Relaxed structures: Ni3In7 with Pb on 7 of 14 In sites

The cell and atoms relaxed within their starting symmetry. The learned potential PET-MAD chose the sites of any additives.

The crystal (In7Ni6Pb7), relaxed in r2SCAN:
20
Lattice="8.2064 -0.0063 0.0117 -2.7415 7.7034 -0.0292 -2.7228 -3.8703 6.7217" pbc="T T T"
In -0.839 2.411 -0.004
Ni 1.907 2.691 0.066
Ni 3.506 4.924 0.053
In 4.044 2.848 1.712
In 1.412 4.829 1.71
In 0.848 1.194 2.088
Pb -0.909 -1.285 2.259
Ni 2.019 -1.283 2.337
Ni 6.273 1.386 2.328
In 4.131 0.032 3.289
Pb -1.331 3.87 3.273
Ni 3.659 -2.412 4.34
Ni -3.537 2.535 4.301
Pb 1.836 2.569 4.452
In -1.846 -2.644 4.64
Pb 1.434 -0.973 5.06
Pb -1.423 0.925 5.061
In -0.157 -3.855 6.715
Pb 2.746 -3.865 6.724
Pb -4.54 1.273 6.701
